Relaxed point defects in Sr3Sc2O5Te (P4/mmm)

Each is one defect in a periodic cell, named by the atoms that it adds and removes. Nearby atoms may have rearranged, and its site needn't be the most stable one. Unless it was free, the lattice is the bulk crystal's, which may come from another functional.

One O vacancy (O39Sc16Sr24Te8, charge +2), relaxed in r2SCAN+rVV10:
87
Lattice="-8.2387 -8.2387 0 8.2387 -8.2387 0 0 -8.2387 11.0945" pbc="T T T"
O 0.018 -7.966 0.001
Sr -2.053 -6.169 0.041
Sr 2.059 -6.167 0.04
O -0.008 -4.379 0.004
O 0.009 -16.033 0.073
O -0.001 -12.854 0.083
Sc 0.003 -16.613 1.939
Sc 0.002 -12.227 1.937
Sc -4.099 -12.372 1.956
Sc 4.101 -12.375 1.957
O 0.005 -10.286 1.966
Sc -4.143 -8.225 1.954
Sc 0.003 -8.184 1.953
Sc 4.143 -8.223 1.954
Sc 0.001 -4.169 1.959
O 0.001 -2.073 2.008
O -2.07 -8.25 2.138
O -4.119 -10.298 2.214
O 4.126 -10.298 2.205
O 2.075 -8.249 2.155
O -4.073 -6.182 2.223
O 4.078 -6.179 2.222
O -2.069 -4.116 2.166
O 2.072 -4.117 2.158
O -1.993 -12.52 2.28
O 1.997 -12.524 2.278
O -6.246 -8.067 2.281
O 6.25 -8.061 2.269
O 0.001 -6.179 2.329
Sr -6.162 -10.314 3.677
Sr -2.077 -10.285 3.671
Sr 2.082 -10.287 3.671
Sr 6.164 -10.312 3.676
Sr -2.058 -6.18 3.712
Sr 2.06 -6.18 3.713
Sr -2.244 -14.418 3.862
Sr 2.247 -14.418 3.861
Te 0.001 -16.464 5.448
Te 0.002 -12.38 5.445
Te 0.001 -20.553 5.501
Te -0.002 -8.295 5.486
Te -4.135 -12.322 5.581
Te 4.138 -12.323 5.582
Te -4.1 -8.27 5.578
Te 4.104 -8.271 5.576
Sr -2.022 -18.547 7.432
Sr 2.026 -18.549 7.43
Sr -6.206 -14.421 7.364
Sr -2.079 -14.419 7.418
Sr 2.079 -14.418 7.418
Sr 6.208 -14.42 7.366
Sr -2.026 -10.295 7.426
Sr 2.028 -10.297 7.423
O 0.002 -22.661 8.73
O 0 -14.417 8.719
O -2.036 -20.604 8.898
O 2.039 -20.605 8.901
O -4.118 -18.54 8.91
O 4.12 -18.54 8.917
O -6.198 -16.482 8.887
O -2.063 -16.493 8.938
O 2.064 -16.494 8.922
O 6.199 -16.479 8.897
O -4.145 -14.421 8.885
O 4.144 -14.419 8.884
O -2.064 -12.347 8.923
O 2.064 -12.347 8.932
O 0.002 -18.543 9.115
Sc -4.147 -16.469 9.101
Sc 4.147 -16.468 9.102
Sc 0.002 -16.431 9.148
Sc -4.149 -12.372 9.107
Sc 0 -12.401 9.15
Sc 4.151 -12.371 9.105
O 0.001 -10.298 9.089
Sc 0.001 -20.655 9.229
Sc 0.002 -8.193 9.216
Sr -2.153 -18.349 10.994
Sr 2.142 -18.336 10.993
Sr -6.112 -14.427 11.016
Sr 6.116 -14.43 11.017
Sr -2.164 -10.477 10.982
Sr 2.164 -10.468 10.977
O -4.106 -20.571 11.089
O 4.123 -20.584 11.09
O -4.16 -16.519 11.086
O 4.139 -16.503 11.087

One O vacancy (O39Sc16Sr24Te8, charge +1, atomic moments summing to 0.4 μB), relaxed in r2SCAN+rVV10:
87
Lattice="-8.2387 -8.2387 0 8.2387 -8.2387 0 0 -8.2387 11.0945" pbc="T T T"
O 0.009 -16.069 0.045
O -0.001 -12.793 0.045
O 0.024 -8.007 0.002
Sr -2.034 -6.168 0.037
Sr 2.042 -6.167 0.038
O -0.011 -4.353 0.005
Sc 0.002 -16.529 1.945
Sc 0.002 -12.316 1.939
Sc -4.1 -12.364 1.959
Sc 4.104 -12.367 1.96
O 0.005 -10.313 2.027
Sc -4.138 -8.235 1.958
Sc 0.004 -8.209 1.96
Sc 4.138 -8.233 1.959
Sc 0 -4.148 1.965
O -2.064 -8.25 2.144
O 0.001 -2.05 2.058
O 2.03 -12.457 2.248
O -4.118 -10.3 2.225
O 4.123 -10.3 2.216
O 2.069 -8.249 2.166
O 6.213 -8.143 2.247
O -4.092 -6.183 2.191
O 4.096 -6.179 2.189
O -2.065 -4.117 2.172
O 2.067 -4.117 2.161
O -2.026 -12.452 2.252
O -6.21 -8.146 2.258
O 0.001 -6.181 2.313
Sr -6.174 -10.301 3.669
Sr -2.061 -10.299 3.664
Sr 2.066 -10.302 3.664
Sr 6.176 -10.3 3.668
Sr -2.07 -6.181 3.696
Sr 2.072 -6.18 3.698
Sr -2.15 -14.419 3.791
Sr 2.154 -14.42 3.793
Te 0.002 -20.563 5.507
Te 0.002 -16.488 5.537
Te 0.001 -12.354 5.529
Te 0.002 -8.28 5.495
Te -4.122 -12.341 5.561
Te 4.122 -12.341 5.562
Te -4.116 -8.253 5.561
Te 4.121 -8.254 5.561
Sr 2.039 -18.55 7.427
Sr -2.034 -18.548 7.428
Sr -6.194 -14.42 7.368
Sr -2.071 -14.418 7.417
Sr 2.072 -14.417 7.416
Sr 6.196 -14.42 7.369
Sr -2.036 -10.291 7.425
Sr 2.037 -10.293 7.421
O 0.001 -22.66 8.722
O 0 -14.416 8.76
O -2.044 -20.605 8.89
O 2.047 -20.607 8.895
O -4.12 -18.539 8.89
O 4.121 -18.539 8.901
O -6.192 -16.477 8.884
O -2.062 -16.496 8.943
O 2.064 -16.498 8.923
O 6.193 -16.473 8.896
O -4.133 -14.421 8.898
O 4.133 -14.418 8.898
O -2.063 -12.343 8.925
O 2.063 -12.342 8.937
O 0.002 -18.548 9.101
Sc -4.14 -16.472 9.111
Sc 4.139 -16.47 9.111
Sc 0.003 -16.443 9.138
Sc -4.14 -12.368 9.114
Sc 0 -12.387 9.143
Sc 4.143 -12.366 9.113
O 0 -10.29 9.083
Sc 0.001 -20.648 9.196
Sc 0.002 -8.194 9.193
Sr -2.136 -18.39 11.025
Sr 2.123 -18.375 11.024
Sr -6.143 -14.422 11.045
Sr 6.147 -14.426 11.044
Sr -2.153 -10.439 11.017
Sr 2.155 -10.429 11.013
O 4.135 -20.556 11.089
O -4.113 -20.538 11.088
O -4.15 -16.551 11.086
O 4.123 -16.532 11.087

One Te vacancy (O40Sc16Sr24Te7, charge +2), relaxed in r2SCAN+rVV10:
87
Lattice="-8.2387 -8.2387 0 8.2387 -8.2387 0 0 -8.2387 11.0945" pbc="T T T"
O 0.02 -8.275 0.041
Sr -2.073 -10.327 0.126
Sr 2.076 -10.323 0.128
Sr -2.087 -6.137 0.121
Sr 2.088 -6.149 0.126
Sc 0.007 -16.484 1.887
Sc -4.119 -12.36 1.951
Sc 0 -12.382 1.961
Sc 4.121 -12.359 1.95
Sc -4.141 -8.239 1.959
Sc 0.001 -8.243 2.006
Sc 4.138 -8.238 1.959
Sc 0 -4.094 1.961
O -2.06 -12.338 2.183
O 2.063 -12.335 2.171
O -4.092 -10.303 2.17
O 0.001 -10.312 2.239
O 4.094 -10.301 2.171
O -2.069 -8.242 2.218
O 2.069 -8.241 2.238
O -4.092 -6.178 2.186
O 0.001 -6.171 2.211
O 4.095 -6.179 2.193
O -2.06 -4.145 2.183
O 2.062 -4.146 2.172
O 0.005 -14.441 2.27
O -6.195 -8.242 2.304
O 6.2 -8.242 2.268
O 0.004 -2.041 2.311
Sr -2.098 -14.382 3.615
Sr 2.105 -14.376 3.62
Sr -6.131 -10.345 3.624
Sr 6.135 -10.341 3.618
Sr -2.069 -10.309 3.694
Sr 2.07 -10.31 3.695
Sr -2.066 -6.172 3.691
Sr 2.066 -6.171 3.694
Te 0.005 -20.423 5.545
Te -3.935 -16.478 5.544
Te 3.941 -16.48 5.545
Te 0.004 -12.545 5.543
Te -4.121 -12.362 5.546
Te 4.12 -12.359 5.544
Te 0 -8.238 5.545
Sr -6.171 -14.41 7.391
Sr 6.173 -14.413 7.394
Sr -2.069 -10.306 7.392
Sr 2.07 -10.31 7.388
Sr -2.102 -18.581 7.465
Sr 2.105 -18.582 7.463
Sr -2.099 -14.378 7.467
Sr 2.099 -14.376 7.464
O 0 -18.521 8.788
O -6.167 -16.481 8.843
O -2.039 -16.48 8.804
O 2.038 -16.48 8.782
O -0.001 -14.44 8.814
O 0.001 -10.31 8.84
O 0.002 -22.649 8.874
O -2.061 -20.625 8.902
O 2.062 -20.623 8.912
O -4.144 -18.541 8.912
O 4.144 -18.539 8.912
O 6.171 -16.48 8.879
O -4.144 -14.417 8.897
O 4.144 -14.417 8.891
O -2.061 -12.334 8.901
O 2.061 -12.336 8.911
Sc 0 -20.575 9.124
Sc -4.097 -16.478 9.122
Sc 4.093 -16.476 9.121
Sc -4.118 -12.359 9.131
Sc 0 -12.377 9.125
Sc 4.118 -12.359 9.131
Sc 0.004 -8.241 9.081
Sc 0.003 -16.484 9.197
Sr -6.145 -14.393 10.959
Sr 6.129 -14.373 10.959
Sr -2.083 -10.323 10.956
Sr 2.074 -10.301 10.957
O 0.049 -8.293 11.045
O -0.012 -20.57 11.09
O -4.144 -16.465 11.087
O 4.094 -16.457 11.087
O -4.103 -12.376 11.088
O 4.14 -12.396 11.088
O -0.014 -12.333 11.09

One Te vacancy (O40Sc16Sr24Te7, charge -2, atomic moments summing to 0.8 μB), relaxed in r2SCAN+rVV10:
87
Lattice="-8.2387 -8.2387 0 8.2387 -8.2387 0 0 -8.2387 11.0945" pbc="T T T"
O 0.205 -8.51 0.038
Sr -6.26 -6.29 0.034
Sr 6.091 -6.254 0.044
Sr 6.187 -10.323 0.079
Sr -6.153 -10.232 0.065
O 0.008 -14.392 1.921
Sc -4.119 -12.393 1.949
Sc 0.003 -12.319 1.932
Sc -4.143 -8.23 1.939
O 6.16 -8.238 1.852
Sc 0.007 -16.49 1.952
Sc 4.125 -12.378 1.958
O -2.065 -8.266 2.034
Sc 0.031 -8.273 1.973
Sc 4.071 -8.221 1.952
Sc -0.018 -4.109 1.955
O -4.151 -10.316 2.095
O 4.125 -10.295 2.095
O -0.014 -6.19 2.096
O -2.06 -12.366 2.188
O 2.067 -12.368 2.188
O 2.045 -4.126 2.162
O -0.01 -2.069 2.193
O -6.177 -8.241 2.265
O -4.121 -6.189 2.255
O 4.131 -6.188 2.333
O -2.065 -4.113 2.282
O -0.014 -10.299 2.384
O 2.056 -8.239 2.361
Sr -2.001 -14.471 3.65
Sr 2.009 -14.452 3.677
Sr -6.216 -10.272 3.683
Sr -2.103 -10.315 3.663
Sr 2.086 -10.326 3.695
Sr 6.201 -10.236 3.671
Sr -2.066 -6.191 3.659
Sr 2.053 -6.159 3.693
Te -0.009 -20.534 5.545
Te 4.079 -16.483 5.538
Te -0.009 -12.451 5.543
Te -4.121 -12.353 5.545
Te 4.129 -12.365 5.548
Te -4.012 -16.481 5.553
Te -0.021 -8.225 5.55
Sr -2.041 -18.496 7.434
Sr 2.036 -18.497 7.386
Sr -2.008 -14.482 7.422
Sr 2.012 -14.456 7.395
Sr -6.159 -14.39 7.402
Sr 6.202 -14.408 7.431
Sr -2.081 -10.291 7.418
Sr 2.094 -10.327 7.393
O -6.172 -16.477 8.699
O 0.003 -18.541 8.828
O -4.101 -14.423 8.836
O 4.121 -14.421 8.753
O -2.054 -12.373 8.792
O 0.006 -10.297 8.754
O -2.053 -20.601 8.895
O 2.08 -20.57 8.92
O 2.069 -16.48 8.868
O 2.051 -12.382 8.93
O 0.041 -22.648 8.996
O -4.132 -18.554 8.987
O 4.127 -18.528 8.988
O 6.193 -16.457 9.05
Sc 0.008 -20.574 9.144
Sc -4.152 -16.471 9.148
Sc 0.017 -16.484 9.119
Sc 4.111 -16.453 9.132
O 0 -14.404 9.141
Sc -4.096 -12.376 9.127
Sc 4.127 -12.385 9.141
Sc -0.01 -12.323 9.132
Sc 0.045 -8.263 9.118
O -2.078 -16.49 9.214
Sr 2.051 -18.514 10.981
O -7.911 -16.627 11.044
Sr -2.023 -14.355 11.04
Sr 2.051 -14.424 11.017
O 0.02 -20.256 11.086
Sr -1.902 -18.446 11.06
O -4.471 -16.393 11.09
O 3.89 -16.249 11.086
O 4.109 -12.66 11.092
O -3.927 -12.457 11.09
O -0.192 -12.2 11.09

One Te vacancy (O40Sc16Sr24Te7, charge +1, atomic moments summing to 0.2 μB), relaxed in r2SCAN+rVV10:
87
Lattice="-8.2387 -8.2387 0 8.2387 -8.2387 0 0 -8.2387 11.0945" pbc="T T T"
O 0.148 -8.501 0.03
Sr -2.097 -6.13 0.048
Sr -2.014 -10.299 0.051
Sr 2.056 -10.31 0.059
Sr 2.125 -6.156 0.05
Sc 0.021 -16.503 1.897
Sc -0.01 -4.09 1.949
Sc -4.105 -12.374 1.952
Sc 4.131 -12.373 1.953
Sc -0.008 -12.344 1.95
Sc 0.019 -8.262 1.98
Sc -4.146 -8.227 1.951
Sc 4.111 -8.224 1.951
O 0.006 -14.426 2.098
O 2.062 -12.347 2.122
O -4.116 -10.302 2.1
O 4.112 -10.299 2.096
O -2.065 -8.245 2.115
O 6.189 -8.24 2.13
O -0.001 -6.178 2.091
O 2.06 -4.13 2.116
O -2.059 -12.352 2.243
O -2.06 -4.131 2.246
O -0.001 -10.307 2.343
O -6.191 -8.243 2.315
O 2.066 -8.241 2.3
O -4.113 -6.181 2.268
O 4.112 -6.18 2.282
O 0 -2.051 2.34
Sr -2.048 -14.425 3.64
Sr 2.057 -14.399 3.647
Sr 6.155 -10.301 3.647
Sr -6.153 -10.325 3.657
Sr -2.082 -10.299 3.687
Sr 2.08 -10.314 3.697
Sr -2.058 -6.183 3.677
Sr 2.055 -6.164 3.686
Te 0 -20.501 5.539
Te -4.002 -16.481 5.543
Te 4.02 -16.483 5.539
Te -0.001 -12.481 5.543
Te -4.115 -12.362 5.54
Te 4.119 -12.357 5.539
Te -0.008 -8.229 5.541
Sr 2.088 -18.562 7.428
Sr -2.087 -18.542 7.435
Sr -6.182 -14.401 7.401
Sr -2.052 -14.425 7.448
Sr 2.055 -14.4 7.436
Sr 6.184 -14.418 7.408
Sr -2.083 -10.298 7.398
Sr 2.078 -10.316 7.392
O -0.002 -18.525 8.73
O -2.06 -20.606 8.847
O -6.174 -16.479 8.784
O 2.047 -16.48 8.769
O -4.128 -14.419 8.816
O 4.126 -14.417 8.805
O -2.06 -12.353 8.838
O -0.005 -10.305 8.756
O 0.002 -22.649 8.995
O 2.062 -20.604 8.965
O -4.134 -18.54 8.983
O 4.126 -18.537 8.99
O -2.051 -16.486 8.963
O 6.173 -16.478 8.968
O -0.002 -14.429 8.985
O 2.059 -12.352 8.967
Sc -0.008 -20.563 9.134
Sc -4.128 -16.465 9.13
Sc 4.092 -16.462 9.131
Sc -4.106 -12.373 9.131
Sc 4.13 -12.372 9.132
Sc -0.01 -12.346 9.132
Sc 0.018 -8.259 9.105
Sc 0.022 -16.505 9.189
Sr -6.126 -14.421 11.033
Sr 6.126 -14.388 11.035
Sr -2.029 -10.322 11.025
Sr 2.062 -10.292 11.031
O -0.106 -20.358 11.09
O -4.295 -16.321 11.088
O 3.962 -16.29 11.089
O 4.217 -12.555 11.089
O -4.001 -12.532 11.089
O -0.131 -12.149 11.087
O 0.16 -8.472 11.056

One Te vacancy (O40Sc16Sr24Te7, charge -1, atomic moments summing to 0.4 μB), relaxed in r2SCAN+rVV10:
87
Lattice="-8.2387 -8.2387 0 8.2387 -8.2387 0 0 -8.2387 11.0945" pbc="T T T"
O 0.19 -8.498 0.029
Sr -6.259 -6.295 0.024
Sr 6.097 -6.24 0.049
Sr -6.156 -10.226 0.057
Sr -2.041 -2.101 0.083
O 0.01 -14.392 1.944
Sc 0.005 -12.318 1.93
Sc -4.14 -8.231 1.941
Sc 4.072 -8.222 1.937
O 6.159 -8.236 1.877
Sc 0.01 -16.489 1.954
Sc -4.112 -12.391 1.955
Sc 4.13 -12.373 1.964
O -2.061 -8.265 2.05
Sc 0.04 -8.272 1.972
Sc -0.009 -4.115 1.957
O -4.144 -10.314 2.109
O 4.141 -10.29 2.127
O -0.01 -6.193 2.106
O -2.053 -12.369 2.212
O 2.07 -12.359 2.178
O 2.052 -4.133 2.167
O -0.009 -2.072 2.189
O -6.171 -8.242 2.265
O -4.111 -6.187 2.257
O 4.145 -6.195 2.331
O -2.055 -4.116 2.284
O -0.01 -10.3 2.375
O 2.061 -8.243 2.37
Sr -1.994 -14.462 3.658
Sr 2.011 -14.444 3.666
Sr -6.215 -10.277 3.676
Sr -2.091 -10.315 3.666
Sr 2.086 -10.326 3.697
Sr 6.211 -10.246 3.675
Sr -2.057 -6.191 3.663
Sr 2.06 -6.163 3.693
Te -0.013 -20.537 5.543
Te 4.073 -16.48 5.531
Te -4.113 -12.352 5.545
Te -0.013 -12.445 5.546
Te 4.135 -12.366 5.546
Te -4.016 -16.479 5.555
Te -0.027 -8.226 5.555
Sr -2.041 -18.5 7.435
Sr 2.031 -18.509 7.382
Sr -2.01 -14.476 7.43
Sr -6.17 -14.388 7.407
Sr 2.009 -14.447 7.39
Sr 6.194 -14.411 7.434
Sr -2.083 -10.291 7.424
Sr 2.082 -10.328 7.399
O -6.174 -16.475 8.713
O 0.001 -18.545 8.821
O 2.066 -16.482 8.826
O -4.108 -14.424 8.831
O 4.113 -14.425 8.756
O -2.054 -12.369 8.788
O -0.001 -10.298 8.772
O -2.056 -20.6 8.868
O 2.073 -20.574 8.929
O 2.049 -12.383 8.931
O 0.03 -22.648 8.992
O -4.139 -18.55 8.972
O 4.116 -18.526 8.962
O 6.182 -16.458 9.037
Sc 0 -20.574 9.146
Sc -4.155 -16.47 9.149
Sc 0.02 -16.486 9.11
Sc 4.097 -16.455 9.137
O -0.004 -14.406 9.108
Sc -4.098 -12.373 9.126
Sc 4.126 -12.383 9.138
Sc -0.014 -12.328 9.134
Sc 0.034 -8.261 9.119
O -2.081 -16.496 9.159
Sr 2.042 -18.528 10.983
O -7.921 -16.616 11.049
Sr 2.049 -14.396 11.015
O -0.007 -20.267 11.086
Sr -1.906 -18.434 11.069
O -4.434 -16.391 11.092
O 3.861 -16.269 11.084
Sr -2.024 -14.357 11.064
O 4.124 -12.648 11.093
O -3.919 -12.432 11.093
O -0.175 -12.231 11.093

One Sr vacancy (O40Sc16Sr23Te8, charge -2), relaxed in r2SCAN+rVV10:
87
Lattice="-8.2387 -8.2387 0 8.2387 -8.2387 0 0 -8.2387 11.0945" pbc="T T T"
Sr -2.043 -14.297 0.002
O -0.29 -12.214 -0.001
Sr 2.149 -10.374 0.003
Sr -2.053 -10.286 0.002
Sc 0.005 -16.465 1.928
Sc 0.004 -12.369 1.933
Sc 4.115 -12.367 1.933
Sc -4.121 -8.221 1.929
Sc -4.094 -12.33 1.956
Sc -0.021 -8.256 1.962
Sc 4.138 -8.266 1.959
Sc -0.021 -4.087 1.959
O 2.055 -8.233 2.137
O 0.004 -6.17 2.132
O 4.119 -6.183 2.116
O 2.066 -4.124 2.105
O -0.078 -14.42 2.234
O 2.057 -12.274 2.21
O -0.013 -10.3 2.249
O -6.175 -8.32 2.214
O -4.04 -6.174 2.232
O -2.057 -12.364 2.309
O -4.103 -10.293 2.263
O 4.114 -10.302 2.299
O 6.181 -8.252 2.252
O -2.059 -8.233 2.287
O -2.062 -4.107 2.277
O 0.003 -2.055 2.297
Sr 2.06 -14.417 3.542
Sr 2.062 -6.175 3.646
Sr -2.069 -14.426 3.692
Sr -6.171 -10.303 3.688
Sr -2.059 -10.296 3.708
Sr 2.052 -10.294 3.691
Sr 6.179 -10.297 3.71
Sr -2.051 -6.17 3.694
Te -4.143 -12.379 5.523
Te 0.023 -8.22 5.528
Te 4.096 -8.221 5.531
Te 0.026 -4.139 5.528
Te 0.024 -16.459 5.563
Te 4.095 -16.458 5.562
Te 0.025 -12.377 5.564
Te 4.095 -12.378 5.565
Sr -2.057 -18.539 7.38
Sr 2.051 -18.536 7.398
Sr -2.051 -14.412 7.392
Sr 2.061 -14.415 7.442
Sr 6.171 -14.428 7.397
Sr -2.062 -10.3 7.376
Sr 2.065 -10.306 7.398
Sr -6.179 -14.417 7.545
O -2.057 -20.606 8.778
O -4.106 -18.534 8.82
O -0.014 -18.542 8.84
O 4.114 -18.543 8.79
O -2.06 -16.476 8.8
O 6.179 -16.497 8.834
O -2.063 -12.349 8.814
O 0.001 -10.297 8.791
O -0.078 -22.662 8.856
O 2.056 -20.517 8.879
O -6.176 -16.562 8.873
O -4.041 -14.416 8.855
O 2.054 -16.472 8.951
O 0.002 -14.411 8.959
O 4.116 -14.423 8.97
O 2.066 -12.365 8.984
Sc -0.021 -16.499 9.127
Sc 4.137 -16.505 9.13
Sc -0.021 -12.328 9.127
Sc 4.147 -12.332 9.13
Sc 0.004 -20.611 9.162
Sc -4.12 -16.464 9.154
Sc -4.125 -12.37 9.158
Sc 0.004 -8.229 9.157
O -3.899 -20.546 11.091
O 4.295 -20.332 11.092
Sr -6.234 -18.394 11.087
O -3.888 -16.668 11.089
O 4.165 -16.65 11.091
O -0.152 -16.507 11.092
Sr -2.059 -14.455 11.088
Sr 2.046 -14.419 11.09
O -0.128 -12.243 11.09
Sr -2.058 -10.292 11.085
O -0.133 -8.527 11.09

One Sc vacancy (O40Sc15Sr24Te8, charge -3), loosely relaxed in r2SCAN+rVV10:
87
Lattice="-8.2387 -8.2387 0 8.2387 -8.2387 0 0 -8.2387 11.0945" pbc="T T T"
O -4.095 -12.38 0.013
O 4.111 -12.366 0.012
Sr -1.778 -14.687 0.233
Sr 1.774 -14.69 0.227
Sr -6.468 -10.002 0.217
Sr 6.462 -10.001 0.222
Sc -0.001 -12.256 1.95
Sc -4.014 -8.237 1.945
Sc 4.016 -8.237 1.947
Sc 0 -4.224 1.941
O 0.001 -14.261 1.992
Sc -4.118 -12.361 1.983
Sc 4.12 -12.36 1.983
O -6.021 -8.238 1.976
Sc -0.001 -8.235 1.974
O 6.022 -8.237 1.982
O 0 -2.218 1.972
O -2.06 -12.332 2.235
O 2.061 -12.329 2.226
O -4.088 -10.301 2.222
O 4.091 -10.3 2.226
O -4.091 -6.178 2.232
O 4.092 -6.179 2.237
O -2.06 -4.149 2.226
O 2.062 -4.149 2.221
O 0.001 -10.246 2.391
O -2.007 -8.238 2.405
O 2.008 -8.238 2.399
O 0.001 -6.229 2.407
Sr -1.941 -14.539 3.524
Sr 1.942 -14.539 3.521
Sr -6.298 -10.179 3.513
Sr 6.299 -10.18 3.516
Sr -2.067 -10.305 3.746
Sr 2.067 -10.305 3.746
Sr -2.068 -6.17 3.747
Sr 2.068 -6.171 3.747
Te 0.003 -16.485 5.53
Te -4.119 -12.353 5.544
Te 4.116 -12.353 5.545
Te 0.004 -20.584 5.557
Te -4.116 -16.484 5.556
Te 4.11 -16.484 5.555
Te 0.002 -12.358 5.554
Te 0.003 -8.245 5.759
Sr -2.06 -18.539 7.336
Sr 2.06 -18.539 7.336
Sr -2.06 -14.419 7.335
Sr 2.06 -14.419 7.335
Sr -6.158 -14.4 7.493
Sr 6.158 -14.401 7.489
Sr -2.079 -10.318 7.497
Sr 2.08 -10.319 7.5
O -2.037 -16.479 8.745
O 2.036 -16.479 8.746
O 0 -14.44 8.741
O -0.001 -18.516 8.753
O -2.06 -20.554 8.856
O 2.059 -20.554 8.863
O -4.072 -18.541 8.873
O 4.072 -18.54 8.866
O -4.074 -14.42 8.861
O 4.073 -14.421 8.857
O -2.06 -12.405 8.865
O 2.06 -12.405 8.872
O -0.001 -22.616 8.973
O -6.138 -16.479 8.994
O 6.137 -16.48 8.986
O 0 -10.338 8.998
Sc -0.001 -20.542 9.138
Sc -4.059 -16.478 9.142
Sc 0 -16.477 9.1
Sc 4.06 -16.479 9.141
Sc -0.001 -12.418 9.143
Sc -0.002 -8.232 9.087
Sc -4.12 -12.361 9.158
Sc 4.122 -12.365 9.159
Sr -2.142 -18.623 11.042
Sr 2.142 -18.624 11.049
Sr -2.139 -14.339 11.04
Sr 2.137 -14.34 11.045
O -0.005 -8.224 10.995
O -0.005 -20.253 11.079
O -3.746 -16.475 11.079
O -0.002 -16.465 11.083
O 3.755 -16.477 11.079
O -0.002 -12.74 11.077

One interstitial O atom (O41Sc16Sr24Te8, charge -2), relaxed in r2SCAN+rVV10:
89
Lattice="-8.2387 -8.2387 0 8.2387 -8.2387 0 0 -8.2387 11.0945" pbc="T T T"
O 0.204 -12.155 0.035
O 3.891 -12.177 0.036
Sr 2.053 -10.193 0.016
O -0.236 -8.251 0.026
O 4.323 -8.239 0.026
Sr 2.048 -6.268 0.016
O 0.195 -4.283 0.035
O 3.893 -4.295 0.036
Sr -2.101 -10.176 0.119
Sr 6.182 -10.19 0.121
Sr -2.082 -6.294 0.122
Sr 6.184 -6.307 0.119
O -6.195 -8.233 0.48
Sc 0.355 -16.475 1.787
Sc -4.506 -8.234 1.788
Sc -4.15 -12.4 1.991
Sc 0.005 -12.305 1.988
Sc 4.085 -12.311 1.992
Sc -0.094 -8.239 2.017
O 2.047 -8.236 2.044
Sc 4.188 -8.236 2.017
Sc 0.005 -4.159 1.992
O 0.084 -14.395 2.085
O -4.233 -10.312 2.095
O -4.233 -6.158 2.11
O -2.074 -4.116 2.148
O 0.087 -2.075 2.106
O -2.073 -12.35 2.151
O 2.046 -12.27 2.346
O -0.057 -10.271 2.313
O 4.151 -10.272 2.298
O -2.132 -8.237 2.325
O 6.227 -8.231 2.323
O -0.057 -6.2 2.288
O 4.151 -6.199 2.294
O 2.048 -4.202 2.343
O 2.042 -16.475 2.991
Sr -1.962 -14.466 3.683
Sr -2.182 -10.24 3.689
Sr 2.046 -10.241 3.714
Sr 6.276 -10.237 3.683
Sr -2.181 -6.232 3.685
Sr 2.046 -6.232 3.711
Sr 2.043 -14.327 3.819
Sr -6.193 -10.381 3.818
Te -0.017 -8.227 5.523
Te 4.113 -8.233 5.517
Te -4.109 -12.381 5.574
Te 8.196 -12.38 5.572
Te -0.04 -12.336 5.58
Te 4.134 -12.337 5.577
Te -0.03 -16.468 5.73
Te 4.122 -16.468 5.735
Sr -6.196 -14.412 7.431
Sr 2.044 -10.297 7.43
Sr -2.129 -18.533 7.451
Sr 2.046 -18.508 7.453
Sr -2.128 -14.413 7.454
Sr 2.044 -14.444 7.459
Sr 6.22 -14.416 7.456
Sr -2.021 -10.294 7.453
O -6.195 -16.474 8.677
O -2.127 -16.475 8.747
O 6.214 -16.474 8.747
O 2.044 -20.56 8.832
O 2.046 -12.39 8.835
O -0.03 -18.517 8.854
O 4.117 -18.517 8.871
O -0.032 -14.434 8.879
O 4.119 -14.433 8.874
O 0.027 -22.625 9.03
O -2.074 -20.592 8.973
O -4.179 -18.56 9.023
O -4.179 -14.386 9.009
O -2.075 -12.352 8.979
O 0.029 -10.322 9.009
Sc -0.089 -16.479 9.126
O 2.044 -16.475 9.129
Sc 4.177 -16.476 9.126
Sc -0.016 -20.544 9.179
Sc -0.015 -12.398 9.175
Sc 4.108 -12.4 9.178
Sc -4.134 -12.31 9.177
Sc -4.183 -16.472 9.258
Sc 0.035 -8.238 9.258
Sr 2.041 -22.327 11.059
O -3.537 -16.465 11.092
O 7.622 -16.49 11.09
Sr 2.046 -10.618 11.059
